Relaxed structures: Al(111) on Ti-ended Ti2SC(0001) (211 MAX structure)

The metal film is strained to fit the substrate, and the learned potential PET-MAD placed it. DFT then relaxed the substrate's upper half and the film's two nearest planes, with the rest of the film rigid.

The substrate's slab alone (14 C, 14 S and 28 Ti atoms), relaxed in r2SCAN+rVV10:
56
Lattice="1.5977 -8.302 0 7.9886 -2.7673 0 0 0 29.7544" pbc="T T F"
S 7.988 -10.147 5.5
S 3.195 -7.38 5.5
S 6.391 -7.38 5.5
S 1.597 -4.612 5.5
S 4.793 -4.612 5.5
S 7.988 -4.612 5.5
S 3.195 -1.845 5.5
Ti 6.39 -9.224 7.005
Ti 1.597 -6.457 7.005
Ti 4.792 -6.457 7.005
Ti 7.988 -6.457 7.005
Ti 3.194 -3.69 7.005
Ti 6.39 -3.69 7.005
Ti 1.597 -0.922 7.005
C 4.793 -8.302 8.258
C 7.988 -8.302 8.258
C 3.195 -5.535 8.258
C 6.391 -5.535 8.258
C 1.597 -2.767 8.258
C 4.793 -2.767 8.258
C 0 0 8.258
Ti 7.989 -10.147 9.351
Ti 3.195 -7.38 9.351
Ti 6.391 -7.38 9.351
Ti 1.598 -4.612 9.351
Ti 4.793 -4.612 9.351
Ti 7.989 -4.612 9.351
Ti 3.195 -1.845 9.351
S 6.391 -9.224 11.041
S 1.598 -6.457 11.041
S 4.793 -6.457 11.041
S 7.989 -6.457 11.041
S 3.195 -3.69 11.041
S 6.391 -3.69 11.041
S 1.598 -0.922 11.041
Ti 7.989 -10.147 12.718
Ti 3.196 -7.38 12.718
Ti 6.391 -7.38 12.718
Ti 1.598 -4.612 12.718
Ti 4.793 -4.612 12.718
Ti 7.989 -4.612 12.718
Ti 3.196 -1.845 12.718
C 4.793 -8.302 13.901
C 7.989 -8.302 13.901
C 3.195 -5.535 13.901
C 6.391 -5.535 13.901
C 1.598 -2.768 13.901
C 4.793 -2.768 13.901
C 0 0 13.901
Ti 6.39 -9.225 14.904
Ti 1.597 -6.458 14.904
Ti 4.793 -6.457 14.904
Ti 7.988 -6.457 14.904
Ti 3.195 -3.69 14.904
Ti 6.39 -3.69 14.904
Ti 1.597 -0.923 14.904

The strained film alone (36 Al atoms), relaxed in r2SCAN+rVV10:
36
Lattice="1.5977 -8.302 0 7.9886 -2.7673 0 0 0 29.7544" pbc="T T F"
Al 7.938 -8.945 17.109
Al 5.276 -8.023 17.109
Al 2.613 -7.101 17.109
Al 7.406 -6.178 17.109
Al 4.743 -5.256 17.109
Al 2.08 -4.333 17.109
Al 6.873 -3.411 17.109
Al 4.21 -2.488 17.109
Al 1.547 -1.566 17.109
Al 9.003 -10.175 19.434
Al 6.34 -9.252 19.434
Al 3.677 -8.33 19.434
Al 8.47 -7.407 19.434
Al 5.807 -6.485 19.434
Al 3.144 -5.562 19.434
Al 7.937 -4.64 19.434
Al 5.275 -3.717 19.434
Al 2.612 -2.795 19.434
Al 6.87 -7.714 21.743
Al 4.207 -6.792 21.743
Al 1.544 -5.869 21.743
Al 6.337 -4.947 21.743
Al 3.674 -4.024 21.743
Al 1.011 -3.102 21.743
Al 5.805 -2.18 21.743
Al 3.142 -1.257 21.743
Al 0.479 -0.335 21.743
Al 7.935 -8.944 24.046
Al 5.272 -8.022 24.046
Al 2.609 -7.099 24.046
Al 7.402 -6.177 24.046
Al 4.739 -5.254 24.046
Al 2.077 -4.332 24.046
Al 6.87 -3.41 24.046
Al 4.207 -2.487 24.046
Al 1.544 -1.565 24.046
